Relaxed structures: Cmcm Pd3Te2(010) on Pbca PdS2(001)

2 cells of Pd3Te2(010) on 2 of PdS2(001), with [001] along [110]; the film is strained by +0.9% and −2.2% in the plane and +0.9% along its normal. The learned potential PET-MAD placed the film on the substrate, for up to three pairs of terminations. DFT then relaxed up to 6 Å on each side of the interface, with the rest of the substrate held and the rest of the film rigid, and the same atoms of each slab alone.

The interface (48 Pd, 48 S and 16 Te atoms), relaxed in r2SCAN+rVV10:
112
Lattice="5.4799 5.5589 0 -5.4799 5.5589 0 0 0 48" pbc="T T F"
S -0.57 4.926 7.398
S -2.167 7.708 7.398
S 3.313 7.708 7.398
S -0.57 10.484 7.398
Pd -0.007 2.764 8.047
Pd -2.731 5.544 8.044
Pd 2.749 5.544 8.044
Pd -0.007 8.323 8.047
S 0.579 0.596 8.63
S -3.316 3.379 8.63
S 2.164 3.379 8.63
S 0.579 6.155 8.63
S -0.576 3.392 11.14
S -2.163 6.173 11.14
S 3.317 6.173 11.14
S -0.576 8.951 11.14
Pd 0 0 11.747
Pd -2.74 2.779 11.747
Pd 2.74 2.779 11.747
Pd 0 5.559 11.747
S 0.574 2.168 12.364
S -3.314 4.947 12.364
S 2.166 4.947 12.364
S 0.574 7.727 12.364
S -0.574 4.947 14.902
S -2.166 7.726 14.902
S 3.314 7.727 14.902
S -0.574 10.506 14.902
Pd 0 2.779 15.519
Pd -2.74 5.559 15.519
Pd 2.74 5.559 15.519
Pd 0 8.338 15.519
S 0.574 0.612 16.136
S -3.314 3.391 16.136
S 2.166 3.391 16.136
S 0.574 6.171 16.136
S -0.574 3.391 18.673
S -2.166 6.171 18.673
S 3.314 6.171 18.673
S -0.574 8.95 18.673
Pd 0 0 19.29
Pd -2.74 2.779 19.29
Pd 2.74 2.779 19.29
Pd 0 5.559 19.29
S 0.574 2.168 19.907
S -3.314 4.947 19.907
S 2.166 4.947 19.907
S 0.574 7.727 19.907
S -0.574 4.947 22.444
S -2.166 7.726 22.444
S 3.314 7.727 22.444
S -0.574 10.506 22.444
Pd -0.001 2.781 23.064
Pd -2.739 5.56 23.062
Pd 2.741 5.56 23.068
Pd -0.001 8.339 23.066
S 0.577 0.614 23.685
S -3.314 3.394 23.685
S 2.165 3.39 23.688
S 0.573 6.171 23.687
S 3.301 6.145 26.118
S -0.541 3.395 26.2
S -2.14 6.184 26.244
S -0.602 8.921 26.165
Pd 2.742 8.316 26.724
Pd 0.002 11.089 26.727
Pd 0.014 5.544 26.877
Pd -2.748 8.328 26.899
S -3.333 4.893 27.411
S 0.588 7.722 27.433
S 0.538 2.106 27.473
S 2.214 4.967 27.505
Pd -0.461 1.997 29.665
Pd 2.994 5.49 29.712
Pd 0.269 8.335 29.715
Pd -3.202 4.753 29.75
Te -1.479 6.56 30.56
Te 1.236 3.759 30.732
Te 2.666 7.899 30.838
Te -0.119 10.724 30.843
Pd -1.162 4.182 31.891
Pd 0.856 6.17 31.893
Pd -3.809 6.91 31.893
Pd -1.795 8.908 31.868
Pd 2.648 7.927 33.516
Pd -0.14 10.73 33.522
Te -0.099 2.38 33.998
Te -2.865 5.164 33.981
Te 2.598 5.163 34.002
Te -0.108 7.947 33.975
Pd -0.136 5.168 34.424
Pd -2.846 7.946 34.416
Pd -1.842 3.376 36.021
Pd -4.582 6.156 36.021
Pd 1.617 6.936 36.02
Pd -1.123 9.716 36.02
Te -0.116 5.159 37.094
Te -2.856 7.938 37.094
Te 3.996 6.543 37.224
Te 1.256 9.323 37.224
Pd 0.218 2.74 38.319
Pd 2.283 4.792 38.322
Pd -2.522 5.52 38.319
Pd -0.457 7.571 38.322
Pd 4.003 6.535 39.864
Pd 1.263 9.314 39.864
Te -1.474 3.775 40.427
Te 1.258 6.527 40.424
Te -4.214 6.554 40.427
Te -1.482 9.306 40.424
Pd 1.26 3.756 40.627
Pd -1.48 6.535 40.627

The strained slab of Cmcm Pd3Te2(010) alone (24 Pd and 16 Te atoms), relaxed in r2SCAN+rVV10:
40
Lattice="5.4799 5.5589 0 -5.4799 5.5589 0 0 0 24" pbc="T T F"
Pd -0.478 1.99 6.646
Pd -3.218 4.768 6.645
Pd 2.997 5.564 6.644
Pd 0.256 8.342 6.645
Te 1.261 3.775 7.266
Te -1.48 6.554 7.267
Te 2.629 7.945 7.527
Te -0.111 10.725 7.526
Pd -1.095 4.156 8.634
Pd 0.876 6.172 8.634
Pd -3.835 6.936 8.634
Pd -1.865 8.952 8.634
Pd 2.626 7.949 10.22
Pd -0.114 10.728 10.219
Te -0.103 2.393 10.659
Te -2.842 5.173 10.66
Te 2.616 5.162 10.66
Te -0.124 7.941 10.659
Pd -0.115 5.169 11.139
Pd -2.855 7.949 11.139
Pd -1.839 3.383 12.721
Pd -4.579 6.162 12.721
Pd 1.62 6.943 12.72
Pd -1.12 9.723 12.72
Te -0.113 5.165 13.794
Te -2.853 7.945 13.794
Te 3.999 6.55 13.924
Te 1.259 9.329 13.924
Pd 0.221 2.747 15.019
Pd 2.286 4.798 15.022
Pd -2.519 5.526 15.019
Pd -0.454 7.578 15.022
Pd 4.006 6.541 16.564
Pd 1.266 9.321 16.564
Te -1.471 3.781 17.127
Te 1.261 6.533 17.124
Te -4.211 6.56 17.127
Te -1.479 9.312 17.124
Pd 1.263 3.762 17.327
Pd -1.477 6.542 17.327

The interface (48 Pd, 48 S and 16 Te atoms), relaxed in r2SCAN+rVV10:
112
Lattice="5.4799 5.5589 0 -5.4799 5.5589 0 0 0 48" pbc="T T F"
S -0.57 4.926 7.458
S -2.167 7.708 7.458
S 3.313 7.708 7.458
S -0.57 10.484 7.458
Pd -0.007 2.764 8.107
Pd -2.731 5.544 8.104
Pd 2.749 5.544 8.104
Pd -0.007 8.323 8.107
S 0.579 0.596 8.69
S -3.316 3.379 8.689
S 2.164 3.379 8.689
S 0.579 6.155 8.69
S -0.576 3.392 11.2
S -2.163 6.173 11.2
S 3.317 6.173 11.2
S -0.576 8.951 11.2
Pd 0 0 11.807
Pd -2.74 2.779 11.807
Pd 2.74 2.779 11.807
Pd 0 5.559 11.807
S 0.574 2.168 12.424
S -3.314 4.947 12.424
S 2.166 4.947 12.424
S 0.574 7.727 12.424
S -0.574 4.947 14.961
S -2.166 7.726 14.961
S 3.314 7.727 14.961
S -0.574 10.506 14.961
Pd 0 2.779 15.578
Pd -2.74 5.559 15.578
Pd 2.74 5.559 15.578
Pd 0 8.338 15.578
S 0.574 0.612 16.195
S -3.314 3.391 16.195
S 2.166 3.391 16.195
S 0.574 6.171 16.195
S -0.574 3.391 18.733
S -2.166 6.171 18.733
S 3.314 6.171 18.733
S -0.574 8.95 18.733
Pd 0 0 19.35
Pd -2.74 2.779 19.35
Pd 2.74 2.779 19.35
Pd 0 5.559 19.35
S 0.574 2.168 19.967
S -3.314 4.947 19.967
S 2.166 4.947 19.967
S 0.574 7.727 19.967
S -0.574 4.947 22.504
S -2.166 7.726 22.504
S 3.314 7.727 22.504
S -0.574 10.506 22.504
Pd -0.001 2.78 23.121
Pd -2.74 5.56 23.12
Pd 2.741 5.56 23.125
Pd -0.001 8.339 23.124
S 0.577 0.615 23.742
S -3.315 3.394 23.743
S 2.164 3.392 23.745
S 0.574 6.172 23.745
S -0.579 3.472 26.214
S -2.143 6.245 26.229
S 3.307 6.217 26.192
S -0.57 9.001 26.218
Pd 0.002 0.058 26.827
Pd -2.744 2.836 26.823
Pd 2.745 2.843 26.867
Pd 0.014 5.625 26.884
S 0.55 2.226 27.47
S -3.297 4.994 27.472
S 2.205 5.019 27.492
S 0.562 7.804 27.501
Pd 0.062 2.304 29.764
Pd -2.823 5.099 29.76
Te -0.075 5.102 30.185
Te 2.793 7.847 30.191
Te -2.65 7.876 30.205
Te -0.099 10.633 30.227
Pd 2.671 5.11 30.624
Pd 0.044 7.853 30.634
Pd -0.993 1.342 32.166
Pd 1.029 3.339 32.198
Pd -3.775 4.069 32.189
Pd -1.76 6.069 32.164
Te 2.744 5.116 33.308
Te -0.014 7.859 33.313
Te -1.37 3.708 33.431
Te -4.112 6.487 33.432
Pd 0.368 5.483 34.521
Pd 2.367 7.499 34.517
Pd -2.388 8.287 34.519
Pd -0.362 10.255 34.52
Pd -1.372 3.708 36.101
Pd -4.112 6.488 36.101
Te 1.355 3.698 36.578
Te -1.385 6.478 36.578
Te 4.123 6.497 36.578
Te 1.383 9.277 36.578
Pd 1.366 6.487 37.011
Pd -1.373 9.266 37.011
Pd -2.35 2.712 38.591
Pd -0.4 4.705 38.592
Pd -5.09 5.492 38.591
Pd -3.14 7.484 38.592
Te 1.367 6.489 39.679
Te -1.373 9.268 39.679
Te -0.002 2.326 39.988
Te -2.742 5.105 39.988
Pd 1.744 4.115 40.557
Pd 3.736 6.088 40.552
Pd -0.996 6.894 40.557
Pd 0.996 8.867 40.552

The strained slab of Cmcm Pd3Te2(010) alone (24 Pd and 16 Te atoms), relaxed in r2SCAN+rVV10:
40
Lattice="5.4799 5.5589 0 -5.4799 5.5589 0 0 0 24" pbc="T T F"
Pd 0.313 1.996 6.714
Pd -2.422 4.793 6.72
Te 0.287 4.816 6.73
Te -2.462 7.628 6.738
Te 3 7.625 6.69
Te 0.277 10.383 6.698
Pd 3.052 4.824 7.365
Pd 0.304 7.579 7.365
Pd -1.181 1.438 8.971
Pd 0.953 3.47 8.987
Pd -3.902 4.179 8.98
Pd -1.828 6.272 8.989
Te 2.807 5.066 10.025
Te 0.052 7.829 10.026
Te -1.452 3.816 10.163
Te -4.225 6.569 10.164
Pd -2.361 8.237 11.25
Pd 0.411 5.461 11.258
Pd 2.406 7.468 11.266
Pd -0.338 10.217 11.274
Pd -1.367 3.704 12.835
Pd -4.107 6.483 12.835
Te 1.36 3.693 13.311
Te -1.38 6.473 13.311
Te 4.128 6.493 13.312
Te 1.388 9.272 13.312
Pd 1.371 6.482 13.745
Pd -1.369 9.261 13.745
Pd -2.345 2.708 15.325
Pd -0.395 4.7 15.326
Pd -5.085 5.487 15.325
Pd -3.135 7.479 15.326
Te 1.372 6.484 16.413
Te -1.368 9.264 16.413
Te 0.003 2.321 16.722
Te -2.737 5.1 16.722
Pd 1.749 4.11 17.291
Pd 3.74 6.083 17.286
Pd -0.991 6.889 17.291
Pd 1 8.862 17.286

The interface (48 Pd, 48 S and 16 Te atoms), relaxed in r2SCAN+rVV10:
112
Lattice="5.4799 5.5589 0 -5.4799 5.5589 0 0 0 50.4" pbc="T T F"
S -0.57 4.926 7.619
S -2.167 7.708 7.618
S 3.313 7.708 7.618
S -0.57 10.484 7.619
Pd -0.007 2.764 8.268
Pd -2.731 5.544 8.264
Pd 2.749 5.544 8.264
Pd -0.007 8.323 8.268
S -3.316 3.379 8.85
S 2.164 3.379 8.85
S 0.579 0.596 8.851
S 0.579 6.155 8.851
S -0.576 3.392 11.361
S -2.163 6.173 11.36
S 3.317 6.173 11.36
S -0.576 8.951 11.361
Pd 0 0 11.968
Pd -2.74 2.779 11.968
Pd 2.74 2.779 11.968
Pd 0 5.559 11.968
S 0.574 2.168 12.585
S -3.314 4.947 12.585
S 2.166 4.947 12.585
S 0.574 7.727 12.585
S -0.574 4.947 15.122
S -2.166 7.726 15.122
S 3.314 7.727 15.122
S -0.574 10.506 15.122
Pd 0 2.779 15.739
Pd -2.74 5.559 15.739
Pd 2.74 5.559 15.739
Pd 0 8.338 15.739
S 0.574 0.612 16.356
S -3.314 3.391 16.356
S 2.166 3.391 16.356
S 0.574 6.171 16.356
S -0.574 3.391 18.893
S -2.166 6.171 18.893
S 3.314 6.171 18.893
S -0.574 8.95 18.893
Pd 0 0 19.51
Pd -2.74 2.779 19.51
Pd 2.74 2.779 19.51
Pd 0 5.559 19.51
S 0.574 2.168 20.127
S -3.314 4.947 20.127
S 2.166 4.947 20.127
S 0.574 7.727 20.127
S -0.574 4.947 22.665
S -2.166 7.726 22.665
S 3.314 7.727 22.665
S -0.574 10.506 22.665
Pd -0.002 2.78 23.283
Pd -2.738 5.559 23.294
Pd 2.741 5.561 23.279
Pd -0.002 8.339 23.291
S 0.571 0.614 23.907
S -3.312 3.39 23.911
S 2.162 3.396 23.895
S 0.579 6.172 23.898
S -2.159 6.245 26.277
S -0.601 9.032 26.288
S -0.576 3.432 26.407
S 3.294 6.218 26.42
Pd 2.715 2.848 26.915
Pd -0.003 5.624 26.927
Pd -0.009 0.063 27.022
Pd -2.752 2.84 27.036
S 2.131 4.985 27.638
S -3.275 5.054 27.578
S 0.506 7.798 27.552
S 0.589 2.235 27.662
Te 2.844 7.898 29.976
Te -0.166 10.481 29.965
Pd -0.346 1.798 31.195
Pd -3.216 4.672 31.199
Pd 3.016 5.451 31.187
Pd 0.389 8.136 31.192
Pd 1.341 3.622 32.714
Pd -1.398 6.396 32.697
Te -1.446 9.115 32.949
Te -1.358 3.681 32.961
Te 1.285 6.342 33.037
Te -4.087 6.464 33.045
Pd 4.08 6.392 33.619
Pd 1.337 9.177 33.63
Pd 0.301 2.666 35.243
Pd 2.308 4.655 35.241
Pd -2.438 5.448 35.238
Pd -0.429 7.431 35.236
Te 4.044 6.439 36.25
Te 1.304 9.219 36.25
Te -0.065 5.046 36.452
Te -2.804 7.826 36.452
Pd -1.799 3.272 37.457
Pd -4.539 6.051 37.457
Pd 1.665 6.822 37.455
Pd -1.075 9.602 37.455
Pd -0.071 5.051 39.043
Pd -2.811 7.83 39.043
Te -0.111 2.212 39.713
Te -2.851 4.991 39.713
Te 2.717 5.104 39.711
Te -0.023 7.883 39.711
Pd 2.671 7.827 39.944
Pd -0.069 10.606 39.944
Pd -1.021 4.067 41.467
Pd 0.893 6.031 41.468
Pd -3.761 6.846 41.467
Pd -1.847 8.81 41.468
Te 1.303 3.656 42.822
Te -1.437 6.435 42.822

The strained slab of Cmcm Pd3Te2(010) alone (24 Pd and 16 Te atoms), relaxed in r2SCAN+rVV10:
40
Lattice="5.4799 5.5589 0 -5.4799 5.5589 0 0 0 26.88" pbc="T T F"
Te 2.696 7.798 6.943
Te -0.044 10.578 6.943
Pd -0.447 1.839 8.274
Pd -3.187 4.618 8.274
Pd 3.099 5.422 8.274
Pd 0.359 8.201 8.274
Pd 1.333 3.622 9.809
Pd -1.407 6.402 9.808
Te -1.372 3.679 10.055
Te 1.292 6.352 10.056
Te -4.111 6.459 10.054
Te -1.448 9.132 10.056
Pd 4.078 6.398 10.732
Pd 1.337 9.179 10.732
Pd 0.298 2.662 12.342
Pd 2.306 4.646 12.343
Pd -2.441 5.441 12.342
Pd -0.434 7.425 12.342
Te 4.043 6.434 13.339
Te 1.303 9.213 13.339
Te -0.066 5.041 13.541
Te -2.806 7.82 13.541
Pd -1.801 3.266 14.547
Pd -4.541 6.046 14.547
Pd 1.664 6.817 14.544
Pd -1.076 9.597 14.544
Pd -0.073 5.046 16.132
Pd -2.812 7.825 16.132
Te -0.113 2.206 16.802
Te -2.853 4.986 16.802
Te 2.716 5.098 16.801
Te -0.024 7.878 16.801
Pd 2.669 7.822 17.033
Pd -0.071 10.601 17.033
Pd -1.022 4.061 18.556
Pd 0.891 6.026 18.557
Pd -3.762 6.841 18.556
Pd -1.849 8.805 18.557
Te 1.302 3.651 19.911
Te -1.438 6.43 19.911
